Relaxed structures from a DFT study of a free-standing (111) film of 5 cation layers cut from polar orthorhombic (Pca21) HfO2; polar axis c, with 1 × (O replaced by N on the positive face and O replaced by F on the negative face) per 45 Å² cell

They can include metastable forms, forms that only their symmetry keeps from distorting, and reference structures, such as a clean host or a free molecule. Many lattices were held, and may come from another functional. Learned potentials proposed many of the starting structures, and made any amorphous part.

A film (1 F, 20 Hf, 1 N and 38 O atoms), relaxed in r2SCAN+rVV10:
60
Lattice="7.1084 0 0 3.5377 6.319 0 0 0 28.1" pbc="T T F"
O 8.733 5.122 6.992
O 4.667 6.189 7.245
O 3.521 2.598 7.374
O 7.015 2.501 7.72
Hf 3.351 4.859 7.942
Hf 1.803 1.544 8.105
Hf 7.318 4.53 8.292
Hf 5.13 1.835 8.352
O 3.561 0.294 8.679
O 5.232 4.006 8.851
O 9.007 3.662 9.052
O 6.272 0.104 9.229
N 1.56 1.302 10.113
O 4.565 2.05 10.245
O 7.169 4.619 10.427
Hf 3.393 0.426 10.872
Hf 8.775 3.234 11.103
Hf 5.348 3.741 11.078
O 3.373 4.475 11.116
Hf 7.093 0.251 11.161
O 6.877 2.307 11.713
O 5.425 5.701 11.925
O 5.096 0.159 12.013
O 2.822 1.996 12.298
O 8.138 4.02 13.042
O 5.097 3.403 13.123
O 7.185 0.293 13.412
Hf 6.971 2.448 13.855
Hf 8.849 5.698 13.94
Hf 5.176 5.333 14.056
O 3.328 0.132 14.211
Hf 3.538 2.234 14.169
O 3.316 4.288 14.666
O 5.4 1.419 14.835
O 1.541 2.155 14.956
O 6.362 3.997 15.209
O 4.581 6.006 15.996
O 8.659 5.426 16.07
O 3.602 2.293 16.39
Hf 3.386 4.459 16.782
Hf 1.749 1.351 16.908
Hf 5.165 1.028 17.03
O 6.868 2.131 17.12
Hf 7.075 4.259 17.074
O 6.851 6.272 17.629
O 8.917 3.431 17.756
O 5.092 4.104 17.87
O 9.947 6.002 18.168
O 1.549 1.149 18.975
O 4.535 1.706 18.959
O 7.15 4.324 19.322
Hf 3.387 0.097 19.813
Hf 8.642 2.976 19.824
Hf 5.251 3.449 19.796
O 3.252 4.023 20.118
Hf 10.463 6.296 20.069
O 6.813 2.11 20.547
O 5.221 5.454 20.598
O 8.621 6.075 20.792
F 2.7 1.661 21.108

A film (1 F, 20 Hf, 1 N and 38 O atoms), relaxed in r2SCAN+rVV10:
60
Lattice="7.1084 0 0 3.5377 6.319 0 0 0 27.9" pbc="T T F"
O 0.959 0 6.988
O 8.631 5.659 7.01
O 3.558 2.546 7.218
O 6.83 2.54 7.595
Hf 3.407 4.869 7.809
Hf 5.106 1.324 7.937
Hf 1.744 1.61 7.946
Hf 7.179 4.555 8.155
O 3.344 0.256 8.558
O 8.935 3.686 8.733
O 5.13 4.405 8.806
O 6.314 0.014 9.131
O 4.642 1.991 9.847
N 1.516 1.38 9.945
O 7.163 4.583 10.244
Hf 3.362 0.466 10.701
Hf 5.282 3.671 10.822
Hf 8.735 3.27 10.907
Hf 7.107 0.253 11.015
O 3.329 4.437 10.958
O 6.844 2.294 11.552
O 5.402 5.69 11.704
O 5.074 0.161 11.815
O 2.847 2.007 12.075
O 5.072 3.406 12.921
O 8.124 4.012 12.853
O 7.165 0.283 13.232
Hf 6.94 2.452 13.666
Hf 8.823 5.693 13.746
Hf 5.157 5.321 13.847
O 3.305 0.13 13.997
Hf 3.522 2.238 13.971
O 3.294 4.284 14.474
O 5.372 1.417 14.639
O 1.525 2.146 14.749
O 6.342 3.999 15.013
O 4.566 5.999 15.798
O 8.636 5.427 15.873
O 3.58 2.29 16.194
Hf 3.366 4.459 16.585
Hf 1.727 1.348 16.705
Hf 5.143 1.027 16.835
O 6.848 2.129 16.915
Hf 7.053 4.259 16.879
O 6.831 6.271 17.434
O 8.895 3.431 17.557
O 5.071 4.099 17.674
O 9.926 6.001 17.971
O 1.527 1.147 18.774
O 4.515 1.704 18.764
O 7.129 4.322 19.126
Hf 3.365 0.096 19.617
Hf 8.621 2.973 19.625
Hf 5.229 3.448 19.601
O 3.23 4.021 19.921
Hf 10.441 6.294 19.873
O 6.792 2.108 20.351
O 5.198 5.453 20.401
O 8.599 6.074 20.595
F 2.676 1.658 20.912

A film (1 F, 20 Hf, 1 N and 38 O atoms), relaxed in r2SCAN+rVV10:
60
Lattice="7.1084 0 0 3.5377 6.319 0 0 0 27.9" pbc="T T F"
O 4.598 6.273 6.985
O 8.684 5.667 7.069
O 3.523 2.578 7.222
N 6.871 2.558 7.618
Hf 3.437 4.861 7.787
Hf 1.708 1.637 7.891
Hf 5.153 1.379 7.952
Hf 7.225 4.538 8.18
O 3.336 0.273 8.627
O 9.013 3.71 8.849
O 5.096 4.477 8.918
O 6.39 0.045 9.159
O 4.625 2.018 9.891
O 1.546 1.402 9.96
O 7.193 4.596 10.306
Hf 3.429 0.452 10.705
Hf 5.312 3.687 10.823
Hf 8.77 3.317 10.939
Hf 7.105 0.239 11.031
O 3.335 4.458 11.102
O 6.899 2.284 11.543
O 5.412 5.736 11.696
O 5.112 0.162 11.821
O 2.83 1.988 12.074
O 5.107 3.404 12.928
O 8.135 4.028 12.868
O 7.182 0.289 13.262
Hf 6.962 2.451 13.668
Hf 5.181 5.325 13.844
Hf 8.855 5.695 13.773
O 3.331 0.131 13.998
Hf 3.538 2.238 13.965
O 3.319 4.284 14.478
O 5.39 1.422 14.643
O 1.548 2.154 14.755
O 6.365 4.004 15.019
O 4.594 5.999 15.801
O 8.664 5.43 15.88
O 3.603 2.291 16.194
Hf 3.396 4.458 16.59
Hf 1.752 1.349 16.707
Hf 5.167 1.032 16.841
O 6.874 2.13 16.919
Hf 7.077 4.259 16.883
O 6.857 6.272 17.438
O 8.921 3.433 17.56
O 5.098 4.099 17.68
O 9.953 6.003 17.974
O 1.553 1.149 18.777
O 4.539 1.707 18.767
O 7.154 4.323 19.13
Hf 3.391 0.097 19.62
Hf 8.647 2.975 19.627
Hf 5.256 3.45 19.608
O 3.256 4.023 19.925
Hf 10.468 6.296 19.875
O 6.818 2.109 20.354
O 5.225 5.454 20.405
O 8.625 6.076 20.597
F 2.702 1.66 20.915

A film (1 F, 20 Hf, 1 N and 38 O atoms), relaxed in r2SCAN+rVV10:
60
Lattice="7.1084 0 0 3.5377 6.319 0 0 0 28" pbc="T T F"
O 4.532 6.318 7.023
O 8.706 5.606 7.088
O 3.574 2.585 7.239
O 6.862 2.544 7.725
Hf 3.453 4.843 7.833
Hf 5.093 1.275 8.021
Hf 1.837 1.571 7.977
Hf 7.227 4.562 8.257
N 3.345 0.271 8.649
O 9.011 3.665 8.875
O 5.128 4.409 8.918
O 6.414 0.023 9.197
O 1.522 1.416 10.034
O 4.69 1.998 9.962
O 7.196 4.566 10.362
Hf 3.427 0.447 10.743
Hf 5.313 3.68 10.883
Hf 8.775 3.31 11.004
Hf 7.096 0.24 11.09
O 3.347 4.449 11.116
O 6.901 2.279 11.624
O 5.405 5.733 11.74
O 5.119 0.13 11.867
O 2.847 1.998 12.128
O 8.147 4.02 12.931
O 5.108 3.409 12.986
O 7.182 0.282 13.32
Hf 6.964 2.45 13.734
Hf 8.854 5.693 13.83
Hf 5.183 5.327 13.9
O 3.333 0.13 14.047
Hf 3.539 2.238 14.022
O 3.321 4.282 14.54
O 5.389 1.421 14.7
O 1.553 2.146 14.813
O 6.37 4.006 15.079
O 8.665 5.431 15.942
O 4.6 5.997 15.862
O 3.605 2.29 16.257
Hf 3.398 4.458 16.651
Hf 1.755 1.347 16.769
Hf 5.168 1.032 16.903
Hf 7.079 4.26 16.944
O 6.876 2.13 16.976
O 6.859 6.271 17.501
O 8.922 3.433 17.621
O 5.1 4.098 17.742
O 9.957 6.003 18.035
O 1.555 1.149 18.84
O 4.543 1.706 18.83
O 7.156 4.323 19.193
Hf 3.393 0.097 19.683
Hf 8.65 2.975 19.69
Hf 5.258 3.449 19.67
Hf 10.47 6.296 19.937
O 3.258 4.023 19.987
O 6.821 2.109 20.417
O 5.227 5.454 20.468
O 8.627 6.075 20.66
F 2.706 1.66 20.977

A film (1 F, 20 Hf, 1 N and 38 O atoms), relaxed in r2SCAN+rVV10:
60
Lattice="7.1084 0 0 3.5377 6.319 0 0 0 28.1" pbc="T T F"
O 8.745 5.073 7.004
O 4.629 6.236 7.189
O 3.535 2.652 7.338
O 7.002 2.486 7.828
Hf 3.38 4.852 7.912
Hf 1.878 1.517 8.074
Hf 7.339 4.547 8.333
Hf 5.089 1.816 8.375
N 3.527 0.314 8.717
O 5.201 4.061 8.911
O 9.063 3.64 9.1
O 6.359 0.075 9.27
O 1.547 1.347 10.136
O 4.582 2.066 10.292
O 7.206 4.595 10.484
Hf 3.434 0.413 10.842
Hf 8.796 3.283 11.136
Hf 5.365 3.753 11.072
Hf 7.063 0.238 11.177
O 3.364 4.474 11.236
O 6.904 2.291 11.715
O 5.405 5.737 11.867
O 5.116 0.138 12
O 2.792 1.978 12.291
O 5.112 3.405 13.119
O 8.13 4.029 13.056
O 7.186 0.29 13.431
Hf 6.973 2.444 13.853
Hf 5.18 5.334 14.04
Hf 8.859 5.695 13.952
Hf 3.534 2.231 14.15
O 3.332 0.125 14.192
O 3.32 4.281 14.657
O 5.395 1.417 14.824
O 1.547 2.155 14.95
O 6.36 3.996 15.206
O 4.59 5.998 15.983
O 8.665 5.422 16.063
O 3.606 2.286 16.379
Hf 3.395 4.451 16.772
Hf 1.755 1.345 16.896
Hf 5.169 1.026 17.022
O 6.874 2.125 17.108
Hf 7.079 4.253 17.064
O 6.856 6.266 17.619
O 8.923 3.425 17.744
O 5.098 4.097 17.861
O 9.955 5.996 18.156
O 4.54 1.702 18.947
O 1.554 1.143 18.963
O 7.156 4.318 19.312
Hf 3.393 0.091 19.802
Hf 8.649 2.971 19.811
Hf 5.257 3.444 19.788
O 3.258 4.018 20.107
Hf 10.47 6.29 20.057
O 6.819 2.104 20.534
O 5.227 5.448 20.587
O 8.627 6.071 20.779
F 2.706 1.655 21.096
